Relaxed point defects in VCuK2S4 (Fddd)

Each is one defect in a periodic cell, named by the atoms that it adds and removes. Nearby atoms may have rearranged, and its site needn't be the most stable one. Unless it was free, the lattice is the bulk crystal's, which may come from another functional.

Cu in place of one S atom (Cu7K12S23V6, charge +2, atomic moments summing to 0.8 μB), loosely relaxed in r2SCAN:
48
Lattice="-8.0348 6.4702 0 -8.0348 -6.4702 0 0 6.4702 11.503" pbc="T T T"
K -3.348 -1.536 1.246
K -8.9 -1.436 1.201
K -6.104 4.85 1.214
S -0.579 0.561 1.394
S -11.439 0.473 1.648
S -3.588 2.957 1.568
S -6.008 0.31 1.714
S -8.849 2.989 1.724
Cu -2.05 1.832 2.721
Cu -7.429 1.632 2.916
V -4.719 1.633 2.87
V -15.476 1.663 2.865
V -10.141 1.723 2.9
Cu -12.719 1.422 3.161
S -8.584 -3.324 3.888
S -3.292 0.455 4.018
S -8.927 0.441 4.138
S -6.305 6.827 4.143
S -5.961 2.841 4.173
S -11.473 2.947 4.153
K -3.423 4.805 4.639
K -5.999 -1.389 4.702
K -8.782 4.727 4.729
K -7.316 1.636 6.949
K -9.832 8.11 6.938
K -12.731 1.645 7.028
S -12.403 6.137 7.328
S -9.924 -0.385 7.384
S -15.373 3.676 7.425
S -10.015 3.473 7.528
S -7.17 5.866 7.541
S -4.655 3.446 7.591
Cu -13.918 4.991 8.555
Cu -3.23 4.815 8.701
V -11.247 4.867 8.655
V -0.556 4.957 8.657
Cu -8.576 4.668 8.84
V -5.888 4.713 8.825
S -7.281 -0.127 9.778
S -12.6 3.736 9.905
S -9.953 6.128 9.874
S -4.666 6.075 9.949
S -9.743 10.188 9.988
K -10.302 1.616 10.178
K -12.342 8.052 10.187
S -7.139 3.543 10.276
K -7.25 8.098 10.357
Cu -7.479 1.621 11.337
